Relaxed crystal structures

Ni2CoTeO6 (R3), relaxed in r2SCAN+U:
{"group": "R3", "cell": {"a": 5.141, "c": 13.856}, "sites": [["Ni", "3a", 0, 0, 0.352], ["Co", "3a", 0, 0, 0.6381], ["Te", "3a", 0, 0, 0.151], ["Ni", "3a", 0, 0, 0.8435], ["O", "9b", 0.2943, 0.0029, 0.2421], ["O", "9b", 0.6705, 0.9759, 0.7482]]}

Ni2CoMnO6 (R3), relaxed in r2SCAN+U:
{"group": "R3", "cell": {"a": 4.891, "c": 13.523}, "sites": [["Ni", "3a", 0, 0, 0.356], ["Ni", "3a", 0, 0, 0.6445], ["Mn", "3a", 0, 0, 0.1576], ["Co", "3a", 0, 0, 0.8425], ["O", "9b", 0.3165, 0.0201, 0.2454], ["O", "9b", 0.6864, 0.985, 0.7566]]}

CuCoMn2O6 (R3), relaxed in r2SCAN+U:
{"group": "R3", "cell": {"a": 4.942, "c": 13.668}, "sites": [["Cu", "3a", 0, 0, 0.355], ["Co", "3a", 0, 0, 0.6367], ["Mn", "3a", 0, 0, 0.1544], ["Mn", "3a", 0, 0, 0.8401], ["O", "9b", 0.3148, 0.0244, 0.2426], ["O", "9b", 0.6832, 0.9828, 0.7533]]}

CuCoMn2O6 (P1), relaxed in r2SCAN+U:
{"group": "P1", "cell": {"a": 5.271, "b": 5.522, "c": 5.412, "alpha": 52.98, "beta": 55.11, "gamma": 55.04}, "sites": [["Cu", "1a", 0.355, 0.355, 0.355], ["Co", "1a", 0.658, 0.6262, 0.6229], ["Mn", "1a", 0.1645, 0.1531, 0.1477], ["Mn", "1a", 0.8451, 0.8374, 0.8346], ["O", "1a", 0.5783, 0.9303, 0.2052], ["O", "1a", 0.9677, 0.2102, 0.5475], ["O", "1a", 0.236, 0.5481, 0.9493], ["O", "1a", 0.4344, 0.0615, 0.7652], ["O", "1a", 0.0484, 0.7824, 0.4355], ["O", "1a", 0.7719, 0.439, 0.0447]]}
